Relaxed structures from a DFT study of MoSi2 (I4/mmm); C11b structure, under a constant hydrostatic pressure of 4 GPa, in tension along [100]

They can include metastable forms, forms that only their symmetry keeps from distorting, and reference structures, such as a clean host or a free molecule. Many lattices were held, and may come from another functional.

The crystal (MoSi2), relaxed in r2SCAN with its tensile strain held at 1% and its other strains free, under a hydrostatic pressure of 4 GPa:
{"group": "Immm", "cell": {"a": 3.174, "b": 3.214, "c": 7.768}, "sites": [["Mo", "2a", 0, 0, 0], ["Si", "4i", 0, 0, 0.3351]]}

The crystal (MoSi2), relaxed in r2SCAN with its tensile strain held at 2.5% and its other strains free, under a hydrostatic pressure of 4 GPa:
{"group": "Immm", "cell": {"a": 3.162, "b": 3.262, "c": 7.753}, "sites": [["Mo", "2a", 0, 0, 0], ["Si", "4i", 0, 0, 0.3352]]}

The crystal (MoSi2), relaxed in r2SCAN with its tensile strain held at 5% and its other strains free, under a hydrostatic pressure of 4 GPa:
{"group": "Immm", "cell": {"a": 3.145, "b": 3.341, "c": 7.728}, "sites": [["Mo", "2a", 0, 0, 0], ["Si", "4i", 0, 0, 0.3354]]}

The crystal (MoSi2), relaxed in r2SCAN with its tensile strain held at 7.5% and its other strains free, under a hydrostatic pressure of 4 GPa:
{"group": "Immm", "cell": {"a": 3.127, "b": 3.421, "c": 7.707}, "sites": [["Mo", "2a", 0, 0, 0], ["Si", "4i", 0, 0, 0.3356]]}

The crystal (MoSi2), relaxed in r2SCAN with its tensile strain held at 10% and its other strains free, under a hydrostatic pressure of 4 GPa:
{"group": "Immm", "cell": {"a": 3.11, "b": 3.5, "c": 7.686}, "sites": [["Mo", "2a", 0, 0, 0], ["Si", "4i", 0, 0, 0.3359]]}

The crystal (MoSi2), relaxed in r2SCAN with its tensile strain held at 12.5% and its other strains free, under a hydrostatic pressure of 4 GPa:
{"group": "Immm", "cell": {"a": 3.092, "b": 3.58, "c": 7.666}, "sites": [["Mo", "2a", 0, 0, 0], ["Si", "4i", 0, 0, 0.3361]]}

The crystal (MoSi2), relaxed in r2SCAN with its tensile strain held at 15% and its other strains free, under a hydrostatic pressure of 4 GPa:
{"group": "Immm", "cell": {"a": 3.073, "b": 3.659, "c": 7.648}, "sites": [["Mo", "2a", 0, 0, 0], ["Si", "4i", 0, 0, 0.3364]]}

The crystal (MoSi2), relaxed in r2SCAN with its tensile strain held at 17.5% and its other strains free, under a hydrostatic pressure of 4 GPa:
{"group": "Immm", "cell": {"a": 3.027, "b": 3.739, "c": 7.635}, "sites": [["Mo", "2a", 0, 0, 0], ["Si", "4i", 0, 0, 0.3374]]}

The crystal (MoSi2), relaxed in r2SCAN with its tensile strain held at 20% and its other strains free, under a hydrostatic pressure of 4 GPa:
{"group": "Immm", "cell": {"a": 2.927, "b": 3.818, "c": 7.647}, "sites": [["Mo", "2a", 0, 0, 0], ["Si", "4i", 0, 0, 0.3392]]}

The crystal (MoSi2), relaxed in r2SCAN with its tensile strain held at 16.2% and its other strains free, under a hydrostatic pressure of 4 GPa:
{"group": "Immm", "cell": {"a": 3.058, "b": 3.697, "c": 7.64}, "sites": [["Mo", "2a", 0, 0, 0], ["Si", "4i", 0, 0, 0.3367]]}

The crystal (MoSi2), relaxed in PBEsol with its tensile strain held at 1% and its other strains free, under a hydrostatic pressure of 4 GPa:
{"group": "Immm", "cell": {"a": 3.163, "b": 3.204, "c": 7.773}, "sites": [["Mo", "2a", 0, 0, 0], ["Si", "4i", 0, 0, 0.3349]]}

The crystal (MoSi2), relaxed in PBEsol with its tensile strain held at 2.5% and its other strains free, under a hydrostatic pressure of 4 GPa:
{"group": "Immm", "cell": {"a": 3.15, "b": 3.251, "c": 7.758}, "sites": [["Mo", "2a", 0, 0, 0], ["Si", "4i", 0, 0, 0.335]]}

The crystal (MoSi2), relaxed in PBEsol with its tensile strain held at 5% and its other strains free, under a hydrostatic pressure of 4 GPa:
{"group": "Immm", "cell": {"a": 3.13, "b": 3.33, "c": 7.736}, "sites": [["Mo", "2a", 0, 0, 0], ["Si", "4i", 0, 0, 0.3351]]}

The crystal (MoSi2), relaxed in PBEsol with its tensile strain held at 7.5% and its other strains free, under a hydrostatic pressure of 4 GPa:
{"group": "Immm", "cell": {"a": 3.111, "b": 3.41, "c": 7.714}, "sites": [["Mo", "2a", 0, 0, 0], ["Si", "4i", 0, 0, 0.3353]]}

The crystal (MoSi2), relaxed in PBEsol with its tensile strain held at 10% and its other strains free, under a hydrostatic pressure of 4 GPa:
{"group": "Immm", "cell": {"a": 3.092, "b": 3.489, "c": 7.688}, "sites": [["Mo", "2a", 0, 0, 0], ["Si", "4i", 0, 0, 0.3355]]}

The crystal (MoSi2), relaxed in PBEsol with its tensile strain held at 12.5% and its other strains free, under a hydrostatic pressure of 4 GPa:
{"group": "Immm", "cell": {"a": 3.072, "b": 3.568, "c": 7.668}, "sites": [["Mo", "2a", 0, 0, 0], ["Si", "4i", 0, 0, 0.3358]]}

The crystal (MoSi2), relaxed in PBEsol with its tensile strain held at 17.5% and its other strains free, under a hydrostatic pressure of 4 GPa:
{"group": "Immm", "cell": {"a": 2.984, "b": 3.727, "c": 7.64}, "sites": [["Mo", "2a", 0, 0, 0], ["Si", "4i", 0, 0, 0.3375]]}

The crystal (MoSi2), relaxed in PBEsol with its tensile strain held at 16.25% and its other strains free, under a hydrostatic pressure of 4 GPa:
{"group": "Immm", "cell": {"a": 3.015, "b": 3.687, "c": 7.644}, "sites": [["Mo", "2a", 0, 0, 0], ["Si", "4i", 0, 0, 0.3368]]}

The crystal (MoSi2), relaxed in PBEsol with its tensile strain held at 15% and its other strains free, under a hydrostatic pressure of 4 GPa:
{"group": "Immm", "cell": {"a": 3.042, "b": 3.648, "c": 7.65}, "sites": [["Mo", "2a", 0, 0, 0], ["Si", "4i", 0, 0, 0.3363]]}

The crystal (MoSi2), relaxed in RPBE with its tensile strain held at 1% and its other strains free, under a hydrostatic pressure of 4 GPa:
{"group": "Immm", "cell": {"a": 3.199, "b": 3.239, "c": 7.845}, "sites": [["Mo", "2a", 0, 0, 0], ["Si", "4i", 0, 0, 0.3348]]}

The crystal (MoSi2), relaxed in RPBE with its tensile strain held at 2.5% and its other strains free, under a hydrostatic pressure of 4 GPa:
{"group": "Immm", "cell": {"a": 3.187, "b": 3.288, "c": 7.829}, "sites": [["Mo", "2a", 0, 0, 0], ["Si", "4i", 0, 0, 0.3349]]}

The crystal (MoSi2), relaxed in RPBE with its tensile strain held at 5% and its other strains free, under a hydrostatic pressure of 4 GPa:
{"group": "Immm", "cell": {"a": 3.168, "b": 3.368, "c": 7.806}, "sites": [["Mo", "2a", 0, 0, 0], ["Si", "4i", 0, 0, 0.3351]]}

The crystal (MoSi2), relaxed in RPBE with its tensile strain held at 7.5% and its other strains free, under a hydrostatic pressure of 4 GPa:
{"group": "Immm", "cell": {"a": 3.15, "b": 3.448, "c": 7.783}, "sites": [["Mo", "2a", 0, 0, 0], ["Si", "4i", 0, 0, 0.3353]]}

The crystal (MoSi2), relaxed in RPBE with its tensile strain held at 10% and its other strains free, under a hydrostatic pressure of 4 GPa:
{"group": "Immm", "cell": {"a": 3.131, "b": 3.528, "c": 7.761}, "sites": [["Mo", "2a", 0, 0, 0], ["Si", "4i", 0, 0, 0.3356]]}

The crystal (MoSi2), relaxed in RPBE with its tensile strain held at 12.5% and its other strains free, under a hydrostatic pressure of 4 GPa:
{"group": "Immm", "cell": {"a": 3.113, "b": 3.608, "c": 7.741}, "sites": [["Mo", "2a", 0, 0, 0], ["Si", "4i", 0, 0, 0.3359]]}

The crystal (MoSi2), relaxed in RPBE with its tensile strain held at 17.5% and its other strains free, under a hydrostatic pressure of 4 GPa:
{"group": "Immm", "cell": {"a": 3.024, "b": 3.769, "c": 7.713}, "sites": [["Mo", "2a", 0, 0, 0], ["Si", "4i", 0, 0, 0.3377]]}

The crystal (MoSi2), relaxed in RPBE with its tensile strain held at 16.25% and its other strains free, under a hydrostatic pressure of 4 GPa:
{"group": "Immm", "cell": {"a": 3.062, "b": 3.729, "c": 7.718}, "sites": [["Mo", "2a", 0, 0, 0], ["Si", "4i", 0, 0, 0.3369]]}

The crystal (MoSi2), relaxed in RPBE with its tensile strain held at 15% and its other strains free, under a hydrostatic pressure of 4 GPa:
{"group": "Immm", "cell": {"a": 3.086, "b": 3.688, "c": 7.723}, "sites": [["Mo", "2a", 0, 0, 0], ["Si", "4i", 0, 0, 0.3364]]}
